Relaxed structures from a DFT study of the reaction SiH3* → SiH2* + H* (decomposition of an adsorbed fragment; the group's H moves to a surface Si atom that is three or more bonds from its site, and its Si atom bonds to a surface Si atom that is two bonds from its site) at the two atoms of one dimer (Si-SiH3 and Si-H) on otherwise clean Si(001)-2×1, strained by −3.0% in its plane

They can include metastable forms and reference structures, such as a clean host or a free molecule. Learned potentials proposed many of the starting structures, and made any amorphous part.

A slab (H36Si113), relaxed in r2SCAN+rVV10 with the first 64 atoms held:
149
Lattice="14.9135 0 0 0 14.9135 0 0 0 25" pbc="T T F"
H 1.864 0.753 6
H 5.593 0.753 6
H 9.321 0.753 6
H 13.049 0.753 6
H 1.864 2.975 6
H 5.593 2.975 6
H 9.321 2.975 6
H 13.049 2.975 6
H 1.864 4.482 6
H 5.593 4.482 6
H 9.321 4.482 6
H 13.049 4.482 6
H 1.864 6.704 6
H 5.593 6.704 6
H 9.321 6.704 6
H 13.049 6.704 6
H 1.864 8.21 6
H 5.593 8.21 6
H 9.321 8.21 6
H 13.049 8.21 6
H 1.864 10.432 6
H 5.593 10.432 6
H 9.321 10.432 6
H 13.049 10.432 6
H 1.864 11.938 6
H 5.593 11.938 6
H 9.321 11.938 6
H 13.049 11.938 6
H 1.864 14.16 6
H 5.593 14.16 6
H 9.321 14.16 6
H 13.049 14.16 6
Si 1.864 1.864 6.993
Si 5.593 1.864 6.993
Si 9.321 1.864 6.993
Si 13.049 1.864 6.993
Si 1.864 5.593 6.993
Si 5.593 5.593 6.993
Si 9.321 5.593 6.993
Si 13.049 5.593 6.993
Si 1.864 9.321 6.993
Si 5.593 9.321 6.993
Si 9.321 9.321 6.993
Si 13.049 9.321 6.993
Si 1.864 13.049 6.993
Si 5.593 13.049 6.993
Si 9.321 13.049 6.993
Si 13.049 13.049 6.993
Si 0 1.864 8.38
Si 3.728 1.864 8.38
Si 7.457 1.864 8.38
Si 11.185 1.864 8.38
Si 0 5.593 8.38
Si 3.728 5.593 8.38
Si 7.457 5.593 8.38
Si 11.185 5.593 8.38
Si 0 9.321 8.38
Si 3.728 9.321 8.38
Si 7.457 9.321 8.38
Si 11.185 9.321 8.38
Si 0 13.049 8.38
Si 3.728 13.049 8.38
Si 7.457 13.049 8.38
Si 11.185 13.049 8.38
Si 3.79 0 9.769
Si 7.442 0 9.768
Si 11.248 0 9.77
Si 14.892 0 9.769
Si 3.751 3.728 9.766
Si 7.4 3.729 9.774
Si 11.2 3.727 9.766
Si 14.856 3.727 9.766
Si 3.789 7.457 9.77
Si 7.424 7.457 9.761
Si 11.242 7.457 9.764
Si 14.895 7.457 9.766
Si 3.752 11.185 9.766
Si 7.4 11.185 9.774
Si 11.201 11.186 9.765
Si 14.856 11.187 9.766
Si 9.334 7.456 11.045
Si 1.887 0 11.064
Si 9.349 -0.001 11.069
Si 1.844 3.728 11.061
Si 9.303 3.732 11.077
Si 1.886 7.457 11.066
Si 1.845 11.186 11.062
Si 9.304 11.179 11.076
Si 5.622 0.001 11.245
Si 5.565 3.733 11.249
Si 13.022 3.719 11.235
Si 13.072 7.457 11.239
Si 5.566 11.182 11.249
Si 13.022 11.195 11.235
Si 13.076 0 11.252
Si 5.615 7.457 11.253
Si 1.862 1.865 12.425
Si 9.32 1.863 12.438
Si 1.862 5.59 12.428
Si 9.281 5.608 12.416
Si 1.862 9.323 12.428
Si 9.281 9.304 12.415
Si 1.863 13.049 12.426
Si 9.321 13.048 12.435
Si 5.589 1.864 12.675
Si 13.043 1.866 12.683
Si 5.597 5.592 12.687
Si 13.06 5.584 12.656
Si 5.597 9.323 12.685
Si 13.06 9.33 12.655
Si 13.043 13.048 12.684
Si 5.589 13.051 12.675
Si 11.09 5.627 13.919
Si 11.089 9.289 13.919
Si 3.637 1.75 13.977
Si 11.095 1.739 13.998
Si 0.087 1.981 13.976
Si 7.537 1.974 13.983
Si 0.083 5.463 13.975
Si 7.558 5.532 13.977
Si 3.639 5.712 13.979
Si 3.639 9.206 13.977
Si 0.083 9.446 13.974
Si 7.558 9.382 13.976
Si 0.087 12.928 13.978
Si 7.539 12.94 13.979
Si 3.638 13.17 13.979
Si 11.094 13.177 13.997
Si 8.447 0.001 14.733
Si 2.734 3.732 14.722
Si 10.135 3.693 14.734
Si 0.972 7.455 14.707
Si 2.735 11.187 14.722
Si 10.133 11.224 14.733
Si 0.99 14.912 14.72
Si 8.052 7.458 15.208
Si 10.442 7.458 15.211
Si 3.192 0.003 15.514
Si 10.65 0.001 15.534
Si 0.529 3.724 15.518
Si 7.938 3.744 15.491
Si 3.167 7.46 15.505
Si 0.53 11.185 15.518
Si 7.936 11.171 15.491
H 11.06 7.458 16.568
Si 7.294 7.465 17.422
H 5.808 7.483 17.451
H 7.784 6.252 18.123
H 7.814 8.668 18.121

A slab (H36Si113), relaxed in r2SCAN+rVV10 with the first 64 atoms held:
149
Lattice="14.9135 0 0 0 14.9135 0 0 0 25" pbc="T T F"
H 1.864 0.753 6
H 5.593 0.753 6
H 9.321 0.753 6
H 13.049 0.753 6
H 1.864 2.975 6
H 5.593 2.975 6
H 9.321 2.975 6
H 13.049 2.975 6
H 1.864 4.482 6
H 5.593 4.482 6
H 9.321 4.482 6
H 13.049 4.482 6
H 1.864 6.704 6
H 5.593 6.704 6
H 9.321 6.704 6
H 13.049 6.704 6
H 1.864 8.21 6
H 5.593 8.21 6
H 9.321 8.21 6
H 13.049 8.21 6
H 1.864 10.432 6
H 5.593 10.432 6
H 9.321 10.432 6
H 13.049 10.432 6
H 1.864 11.938 6
H 5.593 11.938 6
H 9.321 11.938 6
H 13.049 11.938 6
H 1.864 14.16 6
H 5.593 14.16 6
H 9.321 14.16 6
H 13.049 14.16 6
Si 1.864 1.864 6.993
Si 5.593 1.864 6.993
Si 9.321 1.864 6.993
Si 13.049 1.864 6.993
Si 1.864 5.593 6.993
Si 5.593 5.593 6.993
Si 9.321 5.593 6.993
Si 13.049 5.593 6.993
Si 1.864 9.321 6.993
Si 5.593 9.321 6.993
Si 9.321 9.321 6.993
Si 13.049 9.321 6.993
Si 1.864 13.049 6.993
Si 5.593 13.049 6.993
Si 9.321 13.049 6.993
Si 13.049 13.049 6.993
Si 0 1.864 8.38
Si 3.728 1.864 8.38
Si 7.457 1.864 8.38
Si 11.185 1.864 8.38
Si 0 5.593 8.38
Si 3.728 5.593 8.38
Si 7.457 5.593 8.38
Si 11.185 5.593 8.38
Si 0 9.321 8.38
Si 3.728 9.321 8.38
Si 7.457 9.321 8.38
Si 11.185 9.321 8.38
Si 0 13.049 8.38
Si 3.728 13.049 8.38
Si 7.457 13.049 8.38
Si 11.185 13.049 8.38
Si 3.748 0 9.769
Si 7.394 0 9.771
Si 11.2 0 9.769
Si 14.851 0 9.77
Si 3.785 3.727 9.766
Si 7.44 3.728 9.765
Si 11.243 3.728 9.773
Si 14.89 3.729 9.766
Si 3.745 7.457 9.765
Si 7.399 7.457 9.764
Si 11.218 7.456 9.76
Si 14.852 7.457 9.77
Si 3.786 11.187 9.766
Si 7.441 11.186 9.766
Si 11.244 11.186 9.773
Si 14.891 11.185 9.767
Si 9.308 7.456 11.043
Si 1.841 0.002 11.065
Si 9.294 -0.001 11.071
Si 1.884 3.73 11.062
Si 9.34 3.732 11.073
Si 1.842 7.458 11.066
Si 1.884 11.187 11.062
Si 9.341 11.183 11.074
Si 13.019 -0.001 11.247
Si 5.619 3.719 11.236
Si 13.076 3.731 11.25
Si 5.567 7.456 11.237
Si 5.619 11.194 11.236
Si 13.077 11.181 11.25
Si 5.565 0 11.252
Si 13.026 7.456 11.253
Si 1.863 1.868 12.427
Si 9.321 1.865 12.434
Si 1.864 5.592 12.428
Si 9.363 5.606 12.412
Si 1.864 9.324 12.427
Si 9.364 9.307 12.409
Si 1.865 13.05 12.427
Si 9.322 13.049 12.44
Si 5.596 1.866 12.683
Si 13.05 1.863 12.677
Si 5.577 5.586 12.655
Si 13.043 5.59 12.686
Si 5.577 9.327 12.656
Si 13.043 9.322 12.686
Si 5.597 13.048 12.683
Si 13.051 13.048 12.677
Si 7.551 5.633 13.91
Si 7.554 9.284 13.905
Si 0.088 1.745 13.979
Si 7.547 1.742 13.992
Si 3.64 1.985 13.977
Si 11.1 1.974 13.981
Si 3.641 5.469 13.977
Si 11.082 5.525 13.979
Si 0.087 5.707 13.977
Si 0.088 9.201 13.978
Si 3.641 9.443 13.977
Si 11.082 9.385 13.977
Si 3.642 12.93 13.979
Si 11.104 12.935 13.988
Si 0.09 13.163 13.979
Si 7.545 13.175 13.998
Si 2.738 0 14.72
Si 0.992 3.727 14.725
Si 8.5 3.698 14.733
Si 2.747 7.456 14.72
Si 0.994 11.18 14.724
Si 8.5 11.218 14.734
Si 10.194 14.911 14.732
Si 8.178 7.46 15.222
Si 10.573 7.456 15.189
Si 7.991 0.003 15.529
Si 3.198 3.727 15.52
Si 10.697 3.742 15.496
Si 0.544 7.453 15.511
Si 3.198 11.185 15.519
Si 10.696 11.164 15.497
Si 0.537 14.911 15.513
H 11.113 7.458 16.581
H 5.558 7.479 16.93
Si 7.014 7.472 17.246
H 7.327 6.26 18.044
H 7.342 8.689 18.03

A slab (H38Si113), relaxed in r2SCAN+rVV10 with the first 64 atoms held:
151
Lattice="14.9135 0 0 0 14.9135 0 0 0 25" pbc="T T F"
H 1.864 0.753 6
H 5.593 0.753 6
H 9.321 0.753 6
H 13.049 0.753 6
H 1.864 2.975 6
H 5.593 2.975 6
H 9.321 2.975 6
H 13.049 2.975 6
H 1.864 4.482 6
H 5.593 4.482 6
H 9.321 4.482 6
H 13.049 4.482 6
H 1.864 6.704 6
H 5.593 6.704 6
H 9.321 6.704 6
H 13.049 6.704 6
H 1.864 8.21 6
H 5.593 8.21 6
H 9.321 8.21 6
H 13.049 8.21 6
H 1.864 10.432 6
H 5.593 10.432 6
H 9.321 10.432 6
H 13.049 10.432 6
H 1.864 11.938 6
H 5.593 11.938 6
H 9.321 11.938 6
H 13.049 11.938 6
H 1.864 14.16 6
H 5.593 14.16 6
H 9.321 14.16 6
H 13.049 14.16 6
Si 1.864 1.864 6.993
Si 5.593 1.864 6.993
Si 9.321 1.864 6.993
Si 13.049 1.864 6.993
Si 1.864 5.593 6.993
Si 5.593 5.593 6.993
Si 9.321 5.593 6.993
Si 13.049 5.593 6.993
Si 1.864 9.321 6.993
Si 5.593 9.321 6.993
Si 9.321 9.321 6.993
Si 13.049 9.321 6.993
Si 1.864 13.049 6.993
Si 5.593 13.049 6.993
Si 9.321 13.049 6.993
Si 13.049 13.049 6.993
Si 0 1.864 8.38
Si 3.728 1.864 8.38
Si 7.457 1.864 8.38
Si 11.185 1.864 8.38
Si 0 5.593 8.38
Si 3.728 5.593 8.38
Si 7.457 5.593 8.38
Si 11.185 5.593 8.38
Si 0 9.321 8.38
Si 3.728 9.321 8.38
Si 7.457 9.321 8.38
Si 11.185 9.321 8.38
Si 0 13.049 8.38
Si 3.728 13.049 8.38
Si 7.457 13.049 8.38
Si 11.185 13.049 8.38
Si 11.232 7.443 9.748
Si 11.258 11.199 9.748
Si 14.848 0.001 9.77
Si 3.779 3.73 9.779
Si 7.433 3.729 9.775
Si 11.212 3.734 9.788
Si 14.879 3.729 9.772
Si 3.761 7.451 9.753
Si 7.405 7.455 9.762
Si 14.869 7.454 9.76
Si 3.778 11.193 9.763
Si 7.43 11.188 9.758
Si 14.906 11.188 9.764
Si 3.751 14.911 9.779
Si 7.4 14.911 9.782
Si 11.183 14.907 9.785
Si 9.327 7.414 11.023
Si 1.86 7.459 11.047
Si 9.356 11.219 11.019
Si 1.834 0.002 11.069
Si 1.87 3.735 11.075
Si 9.313 3.747 11.118
Si 1.887 11.182 11.08
Si 9.282 14.883 11.118
Si 13.015 0.007 11.249
Si 5.572 7.443 11.23
Si 13.045 7.442 11.232
Si 5.606 11.206 11.228
Si 13.082 11.2 11.225
Si 5.618 3.73 11.257
Si 13.054 3.727 11.252
Si 5.573 14.904 11.269
Si 9.446 9.318 12.269
Si 1.856 1.867 12.436
Si 1.888 5.61 12.416
Si 1.938 9.306 12.419
Si 1.854 13.053 12.439
Si 9.309 1.858 12.455
Si 9.297 5.626 12.49
Si 9.246 13.001 12.486
Si 5.577 9.327 12.61
Si 13.087 9.326 12.622
Si 5.591 1.864 12.689
Si 13.037 1.866 12.694
Si 5.58 5.595 12.693
Si 13.007 5.59 12.683
Si 5.605 13.039 12.713
Si 13.054 13.052 12.673
Si 7.645 9.329 13.648
Si 0.081 5.635 13.925
Si 0.122 9.287 13.908
Si 11.128 9.322 13.875
Si 0.081 1.744 13.996
Si 7.536 1.755 14.009
Si 3.635 1.975 13.985
Si 11.086 1.983 14.009
Si 3.616 5.522 13.969
Si 11.054 5.54 14.009
Si 3.667 9.39 13.98
Si 3.636 12.94 13.983
Si 11.084 13.005 13.951
Si 0.079 13.18 14.002
Si 7.497 5.701 14.059
Si 7.524 13.051 14.096
Si 2.729 -0.001 14.738
Si 1.038 3.699 14.735
Si 1.051 11.228 14.729
Si 10.138 0.027 14.765
Si 8.465 3.725 14.787
Si 0.754 7.462 15.215
Si 3.144 7.457 15.18
Si 10.539 7.493 15.176
Si 8.152 7.668 15.206
Si 8.088 11.015 15.193
Si 10.475 11.127 15.19
Si 0.524 0.007 15.533
Si 3.235 3.745 15.496
Si 10.673 3.751 15.514
Si 3.245 11.172 15.495
Si 7.945 14.897 15.528
H 3.678 7.441 16.574
H 0.141 7.476 16.574
H 11.114 7.564 16.552
H 5.812 9.304 16.61
H 11.083 11.102 16.552
Si 7.3 9.33 16.703
H 7.685 9.33 18.143

A slab (H36Si113), relaxed in r2SCAN+rVV10 with the first 64 atoms held:
149
Lattice="14.9135 0 0 0 14.9135 0 0 0 25" pbc="T T F"
H 1.864 0.753 6
H 5.593 0.753 6
H 9.321 0.753 6
H 13.049 0.753 6
H 1.864 2.975 6
H 5.593 2.975 6
H 9.321 2.975 6
H 13.049 2.975 6
H 1.864 4.482 6
H 5.593 4.482 6
H 9.321 4.482 6
H 13.049 4.482 6
H 1.864 6.704 6
H 5.593 6.704 6
H 9.321 6.704 6
H 13.049 6.704 6
H 1.864 8.21 6
H 5.593 8.21 6
H 9.321 8.21 6
H 13.049 8.21 6
H 1.864 10.432 6
H 5.593 10.432 6
H 9.321 10.432 6
H 13.049 10.432 6
H 1.864 11.938 6
H 5.593 11.938 6
H 9.321 11.938 6
H 13.049 11.938 6
H 1.864 14.16 6
H 5.593 14.16 6
H 9.321 14.16 6
H 13.049 14.16 6
Si 1.864 1.864 6.993
Si 5.593 1.864 6.993
Si 9.321 1.864 6.993
Si 13.049 1.864 6.993
Si 1.864 5.593 6.993
Si 5.593 5.593 6.993
Si 9.321 5.593 6.993
Si 13.049 5.593 6.993
Si 1.864 9.321 6.993
Si 5.593 9.321 6.993
Si 9.321 9.321 6.993
Si 13.049 9.321 6.993
Si 1.864 13.049 6.993
Si 5.593 13.049 6.993
Si 9.321 13.049 6.993
Si 13.049 13.049 6.993
Si 0 1.864 8.38
Si 3.728 1.864 8.38
Si 7.457 1.864 8.38
Si 11.185 1.864 8.38
Si 0 5.593 8.38
Si 3.728 5.593 8.38
Si 7.457 5.593 8.38
Si 11.185 5.593 8.38
Si 0 9.321 8.38
Si 3.728 9.321 8.38
Si 7.457 9.321 8.38
Si 11.185 9.321 8.38
Si 0 13.049 8.38
Si 3.728 13.049 8.38
Si 7.457 13.049 8.38
Si 11.185 13.049 8.38
Si 11.228 7.443 9.748
Si 11.259 11.2 9.748
Si 14.849 0.001 9.769
Si 3.778 3.731 9.777
Si 7.431 3.729 9.772
Si 11.211 3.733 9.787
Si 14.879 3.729 9.772
Si 3.751 7.45 9.757
Si 7.399 7.455 9.76
Si 14.868 7.453 9.761
Si 3.783 11.192 9.762
Si 7.439 11.189 9.762
Si 14.909 11.188 9.765
Si 3.754 14.911 9.776
Si 7.4 14.91 9.78
Si 11.181 14.907 9.785
Si 9.321 7.415 11.02
Si 9.365 11.223 11.033
Si 1.838 0.003 11.065
Si 1.87 3.736 11.075
Si 9.31 3.75 11.114
Si 1.852 7.458 11.061
Si 1.892 11.181 11.079
Si 9.281 14.88 11.118
Si 13.016 0.008 11.247
Si 13.053 3.726 11.25
Si 5.566 7.441 11.228
Si 13.043 7.441 11.229
Si 5.611 11.207 11.227
Si 13.084 11.201 11.223
Si 5.618 3.729 11.254
Si 5.573 14.904 11.267
Si 9.445 9.315 12.272
Si 1.856 1.865 12.432
Si 9.304 1.86 12.447
Si 1.885 5.605 12.429
Si 1.94 9.309 12.431
Si 1.861 13.054 12.434
Si 9.291 5.628 12.487
Si 9.252 13.005 12.505
Si 5.577 9.326 12.605
Si 13.084 9.326 12.617
Si 5.59 1.864 12.686
Si 13.036 1.865 12.692
Si 5.578 5.593 12.69
Si 12.998 5.589 12.68
Si 5.608 13.041 12.713
Si 13.063 13.053 12.671
Si 7.641 9.326 13.647
Si 0.063 5.628 13.933
Si 0.108 9.292 13.916
Si 11.134 9.313 13.877
Si 0.082 1.743 13.99
Si 7.534 1.753 14.005
Si 3.634 1.977 13.981
Si 11.08 1.981 13.997
Si 3.621 5.513 13.974
Si 11.048 5.536 14.007
Si 3.676 9.394 13.983
Si 3.64 12.937 13.981
Si 11.106 13.008 13.966
Si 0.088 13.182 13.995
Si 7.494 5.702 14.057
Si 7.522 13.055 14.103
Si 2.731 -0.001 14.732
Si 1.034 3.697 14.736
Si 1.052 11.228 14.727
Si 10.139 0.023 14.761
Si 8.461 3.725 14.783
Si 10.453 11.125 15.145
Si 0.778 7.46 15.165
Si 3.164 7.455 15.178
Si 10.538 7.487 15.18
Si 8.152 7.667 15.208
Si 8.074 11.015 15.193
Si 0.527 0.007 15.529
Si 3.232 3.74 15.501
Si 10.669 3.745 15.509
Si 3.248 11.173 15.498
Si 7.945 14.902 15.532
H 3.685 7.44 16.576
H 11.112 7.551 16.556
H 5.803 9.296 16.583
Si 7.289 9.327 16.698
H 7.654 9.325 18.143

A slab (H36Si113), relaxed in r2SCAN+rVV10 with the first 64 atoms held:
149
Lattice="14.9135 0 0 0 14.9135 0 0 0 25" pbc="T T F"
H 1.864 0.753 6
H 5.593 0.753 6
H 9.321 0.753 6
H 13.049 0.753 6
H 1.864 2.975 6
H 5.593 2.975 6
H 9.321 2.975 6
H 13.049 2.975 6
H 1.864 4.482 6
H 5.593 4.482 6
H 9.321 4.482 6
H 13.049 4.482 6
H 1.864 6.704 6
H 5.593 6.704 6
H 9.321 6.704 6
H 13.049 6.704 6
H 1.864 8.21 6
H 5.593 8.21 6
H 9.321 8.21 6
H 13.049 8.21 6
H 1.864 10.432 6
H 5.593 10.432 6
H 9.321 10.432 6
H 13.049 10.432 6
H 1.864 11.938 6
H 5.593 11.938 6
H 9.321 11.938 6
H 13.049 11.938 6
H 1.864 14.16 6
H 5.593 14.16 6
H 9.321 14.16 6
H 13.049 14.16 6
Si 1.864 1.864 6.993
Si 5.593 1.864 6.993
Si 9.321 1.864 6.993
Si 13.049 1.864 6.993
Si 1.864 5.593 6.993
Si 5.593 5.593 6.993
Si 9.321 5.593 6.993
Si 13.049 5.593 6.993
Si 1.864 9.321 6.993
Si 5.593 9.321 6.993
Si 9.321 9.321 6.993
Si 13.049 9.321 6.993
Si 1.864 13.049 6.993
Si 5.593 13.049 6.993
Si 9.321 13.049 6.993
Si 13.049 13.049 6.993
Si 0 1.864 8.38
Si 3.728 1.864 8.38
Si 7.457 1.864 8.38
Si 11.185 1.864 8.38
Si 0 5.593 8.38
Si 3.728 5.593 8.38
Si 7.457 5.593 8.38
Si 11.185 5.593 8.38
Si 0 9.321 8.38
Si 3.728 9.321 8.38
Si 7.457 9.321 8.38
Si 11.185 9.321 8.38
Si 0 13.049 8.38
Si 3.728 13.049 8.38
Si 7.457 13.049 8.38
Si 11.185 13.049 8.38
Si 11.236 7.472 9.747
Si 3.761 0.006 9.774
Si 11.192 0.005 9.79
Si 14.856 0.005 9.766
Si 3.772 3.722 9.757
Si 7.423 3.727 9.754
Si 11.25 3.713 9.762
Si 14.884 3.726 9.773
Si 3.755 7.462 9.759
Si 7.412 7.461 9.766
Si 14.876 7.454 9.758
Si 3.775 11.182 9.767
Si 7.422 11.184 9.768
Si 11.21 11.178 9.783
Si 14.874 11.187 9.765
Si 7.43 14.909 9.796
Si 9.333 3.68 11.026
Si 9.338 7.466 11.033
Si 1.845 0.007 11.061
Si 1.881 3.73 11.066
Si 1.856 7.45 11.065
Si 9.304 11.145 11.102
Si 1.868 11.186 11.057
Si 9.313 0.019 11.16
Si 13.03 0.035 11.245
Si 5.597 3.72 11.217
Si 13.053 7.435 11.22
Si 5.571 7.464 11.229
Si 5.604 11.179 11.245
Si 13.051 11.191 11.246
Si 5.587 0.029 11.258
Si 13.069 3.721 11.258
Si 9.473 5.574 12.291
Si 1.848 1.867 12.432
Si 1.897 5.591 12.436
Si 1.849 9.322 12.417
Si 1.858 13.051 12.416
Si 9.309 1.908 12.524
Si 9.241 9.277 12.476
Si 9.323 12.998 12.477
Si 5.597 5.587 12.617
Si 13.077 9.301 12.634
Si 5.602 1.896 12.706
Si 12.995 1.876 12.721
Si 13.06 5.594 12.671
Si 5.57 9.312 12.684
Si 5.551 13.061 12.652
Si 13.071 13.073 12.653
Si 7.667 5.585 13.659
Si 11.106 5.468 13.944
Si 11.114 9.218 13.898
Si 0.065 1.747 13.978
Si 3.632 1.996 13.976
Si 3.685 5.471 13.985
Si 0.103 5.702 13.96
Si 0.084 9.185 13.979
Si 3.616 9.442 13.965
Si 3.621 12.933 13.973
Si 7.491 13.058 13.954
Si 0.091 13.175 13.974
Si 11.159 13.221 14.003
Si 11.046 1.986 14.056
Si 7.507 2.066 14.104
Si 7.481 9.237 14.054
Si 2.736 0.012 14.718
Si 0.987 3.721 14.721
Si 2.751 7.444 14.714
Si 0.97 11.18 14.711
Si 10.393 11.213 14.741
Si 8.462 0.08 14.786
Si 8.316 3.979 15.238
Si 8.104 7.27 15.209
Si 10.492 7.357 15.173
Si 8.069 11.186 15.213
Si 10.671 0.093 15.438
Si 0.536 0.004 15.512
Si 3.192 3.732 15.518
Si 0.548 7.437 15.51
Si 3.174 11.184 15.508
Si 10.723 3.791 15.552
H 5.792 5.554 16.478
H 11.087 7.415 16.539
Si 7.272 5.576 16.681
H 7.741 11.229 16.664
H 7.541 5.635 18.146

A slab (H36Si113), relaxed in r2SCAN+rVV10 with the first 64 atoms held:
149
Lattice="14.9135 0 0 0 14.9135 0 0 0 25" pbc="T T F"
H 1.864 0.753 6
H 5.593 0.753 6
H 9.321 0.753 6
H 13.049 0.753 6
H 1.864 2.975 6
H 5.593 2.975 6
H 9.321 2.975 6
H 13.049 2.975 6
H 1.864 4.482 6
H 5.593 4.482 6
H 9.321 4.482 6
H 13.049 4.482 6
H 1.864 6.704 6
H 5.593 6.704 6
H 9.321 6.704 6
H 13.049 6.704 6
H 1.864 8.21 6
H 5.593 8.21 6
H 9.321 8.21 6
H 13.049 8.21 6
H 1.864 10.432 6
H 5.593 10.432 6
H 9.321 10.432 6
H 13.049 10.432 6
H 1.864 11.938 6
H 5.593 11.938 6
H 9.321 11.938 6
H 13.049 11.938 6
H 1.864 14.16 6
H 5.593 14.16 6
H 9.321 14.16 6
H 13.049 14.16 6
Si 1.864 1.864 6.993
Si 5.593 1.864 6.993
Si 9.321 1.864 6.993
Si 13.049 1.864 6.993
Si 1.864 5.593 6.993
Si 5.593 5.593 6.993
Si 9.321 5.593 6.993
Si 13.049 5.593 6.993
Si 1.864 9.321 6.993
Si 5.593 9.321 6.993
Si 9.321 9.321 6.993
Si 13.049 9.321 6.993
Si 1.864 13.049 6.993
Si 5.593 13.049 6.993
Si 9.321 13.049 6.993
Si 13.049 13.049 6.993
Si 0 1.864 8.38
Si 3.728 1.864 8.38
Si 7.457 1.864 8.38
Si 11.185 1.864 8.38
Si 0 5.593 8.38
Si 3.728 5.593 8.38
Si 7.457 5.593 8.38
Si 11.185 5.593 8.38
Si 0 9.321 8.38
Si 3.728 9.321 8.38
Si 7.457 9.321 8.38
Si 11.185 9.321 8.38
Si 0 13.049 8.38
Si 3.728 13.049 8.38
Si 7.457 13.049 8.38
Si 11.185 13.049 8.38
Si 11.232 7.472 9.749
Si 3.76 0.005 9.772
Si 11.176 0.005 9.789
Si 14.855 0.006 9.763
Si 3.789 3.72 9.76
Si 7.449 3.721 9.77
Si 11.265 3.715 9.758
Si 14.901 3.727 9.771
Si 3.75 7.461 9.755
Si 7.41 7.463 9.766
Si 14.872 7.456 9.76
Si 3.777 11.183 9.769
Si 7.416 11.183 9.766
Si 11.204 11.177 9.783
Si 14.878 11.186 9.762
Si 7.412 14.912 9.79
Si 9.372 3.665 11.048
Si 9.336 7.472 11.037
Si 1.844 0.006 11.057
Si 1.896 3.73 11.067
Si 1.853 7.45 11.063
Si 9.296 11.148 11.101
Si 1.868 11.188 11.059
Si 9.291 0.022 11.152
Si 13.019 0.036 11.23
Si 5.613 3.704 11.229
Si 13.085 3.731 11.25
Si 13.047 7.443 11.224
Si 5.563 7.462 11.221
Si 13.051 11.185 11.234
Si 5.575 0.024 11.266
Si 5.603 11.185 11.252
Si 9.465 5.576 12.287
Si 1.856 1.863 12.428
Si 1.898 5.593 12.439
Si 1.844 9.321 12.414
Si 1.852 13.054 12.417
Si 9.232 9.286 12.484
Si 9.244 13.008 12.462
Si 9.269 1.889 12.556
Si 5.592 5.585 12.606
Si 13.066 9.311 12.644
Si 13.085 13.073 12.625
Si 5.618 1.883 12.728
Si 13.022 1.878 12.7
Si 13.068 5.598 12.671
Si 5.563 9.306 12.675
Si 5.566 13.059 12.67
Si 7.656 5.566 13.651
Si 11.104 5.522 13.931
Si 11.105 9.254 13.921
Si 11.145 13.163 13.925
Si 0.077 1.75 13.976
Si 3.635 1.983 13.977
Si 3.688 5.469 13.988
Si 0.105 5.709 13.966
Si 0.081 9.188 13.977
Si 3.611 9.438 13.959
Si 3.619 12.936 13.97
Si 0.085 13.18 13.976
Si 7.489 13.152 13.997
Si 7.525 1.91 14.133
Si 11.098 2.074 14.059
Si 7.463 9.222 14.053
Si 2.725 0.007 14.723
Si 0.993 3.727 14.72
Si 2.751 7.442 14.715
Si 0.967 11.183 14.708
Si 10.292 11.226 14.743
Si 10.093 0.135 14.76
Si 8.202 3.919 15.212
Si 8.09 7.25 15.205
Si 10.476 7.386 15.179
Si 7.966 11.204 15.192
Si 0.52 0.008 15.518
Si 7.901 0.014 15.51
Si 3.195 3.725 15.513
Si 10.618 3.848 15.505
Si 0.547 7.444 15.514
Si 3.169 11.184 15.501
H 5.776 5.578 16.526
H 11.073 7.426 16.545
Si 7.261 5.557 16.683
H 7.679 11.218 16.654
H 7.575 5.61 18.139
